Relaxed structures: Fm-3m LiF(100) on Fm-3m Li2O(111)

6 cells of LiF(100) on 5 of Li2O(111), with [01-1] along [1-21]; the film is strained by −0.3% and −4.1% in the plane and +1.7% along its normal. The learned potential PET-MAD placed the film on the substrate, for up to three pairs of terminations. DFT then relaxed up to 6 Å on each side of the interface, with the rest of the substrate held and the rest of the film rigid, and the same atoms of each slab alone.

The interface (54 F, 124 Li and 35 O atoms), relaxed in r2SCAN+rVV10:
213
Lattice="0 5.5906 0 -8.0693 -2.7953 0 0 0 50.4" pbc="T T F"
Li -8.067 -0.934 7.623
Li -4.84 -0.934 7.623
Li -6.454 1.861 7.623
Li -3.226 1.861 7.623
Li -1.612 4.657 7.623
O -6.453 -0.001 8.25
O -3.225 -0.001 8.25
O -8.067 2.794 8.25
O -4.839 2.794 8.25
O -1.611 2.794 8.25
Li -6.451 -1.863 8.909
Li -8.065 0.932 8.909
Li -4.837 0.932 8.909
Li -1.61 0.932 8.909
Li -3.223 3.727 8.909
Li -6.455 -0.002 10.22
Li -3.227 -0.002 10.22
Li -4.841 2.793 10.22
Li -1.614 2.793 10.22
Li 0 5.588 10.22
O -6.451 -1.864 10.877
O -8.065 0.931 10.877
O -4.837 0.931 10.877
O -1.609 0.931 10.877
O -3.223 3.727 10.877
Li -8.068 -0.934 11.524
Li -4.841 -0.934 11.524
Li -6.454 1.862 11.524
Li -3.227 1.862 11.524
Li -1.613 4.657 11.524
Li -6.455 -1.863 12.829
Li -4.842 0.932 12.829
Li -1.614 0.932 12.829
Li -3.228 3.727 12.829
Li 0 3.727 12.829
O -4.842 -0.932 13.488
O -6.455 1.863 13.488
O -3.228 1.864 13.488
O 0 1.864 13.488
O -1.614 4.659 13.488
Li -6.455 0 14.147
Li -3.228 0 14.147
Li 0 0 14.147
Li -4.842 2.795 14.147
Li -1.614 2.795 14.147
Li -4.842 -0.932 15.465
Li -6.455 1.863 15.465
Li -3.228 1.864 15.465
Li 0 1.864 15.465
Li -1.614 4.659 15.465
O -6.455 0 16.124
O -3.228 0 16.124
O 0 0 16.124
O -4.842 2.795 16.124
O -1.614 2.795 16.124
Li -6.455 -1.863 16.783
Li -4.842 0.932 16.783
Li -1.614 0.932 16.783
Li -3.228 3.727 16.783
Li 0 3.727 16.783
Li -6.455 0 18.1
Li -3.228 0 18.1
Li 0 0 18.1
Li -4.842 2.795 18.1
Li -1.614 2.795 18.1
O -6.455 -1.863 18.759
O -4.842 0.932 18.759
O -1.614 0.932 18.759
O -3.228 3.727 18.759
O 0 3.727 18.759
Li -4.842 -0.932 19.418
Li -6.455 1.863 19.418
Li -3.228 1.864 19.418
Li 0 1.864 19.418
Li -1.614 4.659 19.418
Li -6.455 -1.866 20.727
Li -4.84 0.933 20.725
Li -1.609 0.93 20.727
Li -3.232 3.725 20.727
Li -0.002 3.728 20.726
O -4.84 -0.937 21.379
O -6.455 1.866 21.388
O -3.234 1.865 21.382
O -0.003 1.858 21.382
O -1.607 4.659 21.383
Li -6.456 0.009 22.029
Li -3.222 0.004 22.03
Li -8.058 2.785 22.049
Li -4.851 2.784 22.048
Li -1.621 2.793 22.035
Li -8.055 -0.926 23.335
Li -4.845 -0.924 23.323
Li -1.635 4.662 23.35
Li -6.46 1.851 23.401
Li -3.213 1.865 23.362
O -6.459 -0.009 23.971
O -3.204 -0.007 23.983
O -1.645 2.788 24.002
O -8.044 2.785 24.07
O -4.853 2.785 24.071
Li -6.434 -1.796 24.635
Li -4.794 0.929 24.618
Li -1.551 0.967 24.638
Li -0.083 3.728 24.629
Li -3.282 3.774 24.64
Li -7.749 2.585 26.412
Li -5.001 2.584 26.431
F -6.369 -1.645 26.584
F -1.03 1.149 26.59
F -3.721 1.161 26.622
Li -2.274 2.562 26.601
F -3.638 3.944 26.588
F -0.923 3.948 26.598
Li -7.658 -0.251 26.738
Li -2.385 -0.24 26.665
F -6.348 1.174 26.652
Li -5.042 -0.259 26.759
F -7.699 -0.251 28.646
F -2.339 -0.245 28.631
Li -0.986 1.142 28.649
Li -6.362 1.201 28.619
Li -3.686 1.181 28.631
F -2.312 2.557 28.631
Li -0.965 3.966 28.635
Li -6.365 -1.676 28.669
F -5.021 -0.255 28.653
F -7.717 2.566 28.666
F -5.011 2.569 28.671
Li -3.668 3.928 28.664
F -6.363 -1.638 30.681
Li -7.705 -0.24 30.671
Li -5.021 -0.24 30.67
Li -2.33 -0.241 30.673
F -6.362 1.156 30.673
F -3.67 1.156 30.667
F -0.986 1.157 30.671
Li -7.709 2.552 30.674
Li -5.018 2.552 30.678
Li -2.324 2.553 30.671
F -3.668 3.952 30.674
F -0.984 3.951 30.668
Li -6.362 -1.639 32.694
F -7.707 -0.242 32.694
F -5.018 -0.242 32.694
F -2.328 -0.242 32.694
Li -6.362 1.156 32.694
Li -3.673 1.156 32.694
Li -0.983 1.156 32.694
F -7.707 2.554 32.694
F -5.018 2.554 32.694
F -2.328 2.554 32.694
Li -3.673 3.951 32.694
Li -0.983 3.951 32.694
F -6.362 -1.639 34.711
Li -7.707 -0.242 34.711
Li -5.018 -0.242 34.711
Li -2.328 -0.242 34.711
F -6.362 1.156 34.711
F -3.673 1.156 34.711
F -0.983 1.156 34.711
Li -7.707 2.554 34.711
Li -5.018 2.554 34.711
Li -2.328 2.554 34.711
F -3.673 3.951 34.711
F -0.983 3.951 34.711
Li -6.362 -1.639 36.728
F -7.707 -0.242 36.728
F -5.018 -0.242 36.728
F -2.328 -0.242 36.728
Li -6.362 1.156 36.728
Li -3.673 1.156 36.728
Li -0.983 1.156 36.728
F -7.707 2.554 36.728
F -5.018 2.554 36.728
F -2.328 2.554 36.728
Li -3.673 3.951 36.728
Li -0.983 3.951 36.728
F -6.362 -1.639 38.746
Li -7.707 -0.242 38.746
Li -5.018 -0.242 38.746
Li -2.328 -0.242 38.746
F -6.362 1.156 38.746
F -3.673 1.156 38.746
F -0.983 1.156 38.746
Li -7.707 2.554 38.746
Li -5.018 2.554 38.746
Li -2.328 2.554 38.746
F -3.673 3.951 38.746
F -0.983 3.951 38.746
Li -6.359 -1.639 40.772
F -7.704 -0.242 40.766
F -5.014 -0.242 40.766
F -2.325 -0.242 40.766
Li -6.359 1.157 40.772
Li -3.669 1.157 40.772
Li -0.979 1.157 40.772
F -7.704 2.553 40.766
F -5.014 2.553 40.766
F -2.325 2.553 40.766
Li -3.669 3.952 40.772
Li -0.979 3.952 40.772
Li -7.704 -0.244 42.735
Li -5.015 -0.244 42.735
Li -2.325 -0.244 42.735
Li -7.704 2.551 42.735
Li -5.015 2.551 42.735
Li -2.325 2.552 42.735
F -6.358 -1.64 42.817
F -6.358 1.156 42.817
F -3.668 1.156 42.817
F -0.978 1.156 42.817
F -3.668 3.951 42.817
F -0.978 3.951 42.817

The strained slab of Fm-3m LiF(100) alone (54 F and 54 Li atoms), relaxed in r2SCAN+rVV10:
108
Lattice="0 5.5906 0 -8.0693 -2.7953 0 0 0 30.24" pbc="T T F"
F -6.361 -1.646 7.025
F -6.361 1.15 7.026
F -3.671 1.15 7.024
F -0.982 1.15 7.025
F -3.671 3.945 7.025
F -0.981 3.945 7.024
Li -7.706 -0.249 7.083
Li -5.016 -0.248 7.083
Li -2.326 -0.248 7.083
Li -7.706 2.547 7.083
Li -5.016 2.547 7.083
Li -2.326 2.547 7.083
Li -6.362 -1.645 9.056
F -7.706 -0.248 9.066
F -5.016 -0.248 9.066
F -2.327 -0.248 9.066
Li -6.362 1.15 9.051
Li -3.672 1.15 9.057
Li -0.982 1.15 9.055
F -7.706 2.548 9.066
F -5.016 2.548 9.066
F -2.327 2.548 9.066
Li -3.672 3.945 9.055
Li -0.982 3.945 9.056
F -6.362 -1.645 11.084
Li -7.707 -0.247 11.085
Li -5.018 -0.247 11.084
Li -2.328 -0.247 11.086
F -6.362 1.151 11.085
F -3.672 1.151 11.084
F -0.983 1.151 11.085
Li -7.707 2.548 11.085
Li -5.018 2.548 11.084
Li -2.328 2.549 11.085
F -3.673 3.946 11.084
F -0.983 3.946 11.084
Li -6.364 -1.644 13.104
F -7.708 -0.246 13.104
F -5.019 -0.246 13.104
F -2.329 -0.246 13.104
Li -6.364 1.151 13.104
Li -3.674 1.151 13.104
Li -0.984 1.151 13.104
F -7.708 2.549 13.104
F -5.019 2.549 13.104
F -2.329 2.549 13.104
Li -3.674 3.947 13.104
Li -0.984 3.947 13.104
F -6.364 -1.644 15.121
Li -7.708 -0.246 15.121
Li -5.019 -0.246 15.121
Li -2.329 -0.246 15.121
F -6.364 1.151 15.121
F -3.674 1.151 15.121
F -0.984 1.151 15.121
Li -7.708 2.549 15.121
Li -5.019 2.549 15.121
Li -2.329 2.549 15.121
F -3.674 3.947 15.121
F -0.984 3.947 15.121
Li -6.364 -1.644 17.139
F -7.708 -0.246 17.139
F -5.019 -0.246 17.139
F -2.329 -0.246 17.139
Li -6.364 1.151 17.139
Li -3.674 1.151 17.139
Li -0.984 1.151 17.139
F -7.708 2.549 17.139
F -5.019 2.549 17.139
F -2.329 2.549 17.139
Li -3.674 3.947 17.139
Li -0.984 3.947 17.139
F -6.364 -1.644 19.156
Li -7.708 -0.246 19.156
Li -5.019 -0.246 19.156
Li -2.329 -0.246 19.156
F -6.364 1.151 19.156
F -3.674 1.151 19.156
F -0.984 1.151 19.156
Li -7.708 2.549 19.156
Li -5.019 2.549 19.156
Li -2.329 2.549 19.156
F -3.674 3.947 19.156
F -0.984 3.947 19.156
Li -6.36 -1.643 21.183
F -7.705 -0.247 21.177
F -5.015 -0.247 21.177
F -2.326 -0.246 21.177
Li -6.36 1.152 21.183
Li -3.67 1.152 21.183
Li -0.98 1.152 21.183
F -7.705 2.549 21.177
F -5.015 2.549 21.177
F -2.326 2.549 21.177
Li -3.67 3.947 21.183
Li -0.98 3.947 21.183
Li -7.705 -0.248 23.145
Li -5.016 -0.248 23.145
Li -2.326 -0.248 23.145
Li -7.705 2.547 23.145
Li -5.016 2.547 23.145
Li -2.326 2.547 23.145
F -6.359 -1.644 23.228
F -6.359 1.151 23.228
F -3.669 1.151 23.228
F -0.979 1.151 23.228
F -3.669 3.946 23.228
F -0.979 3.946 23.228
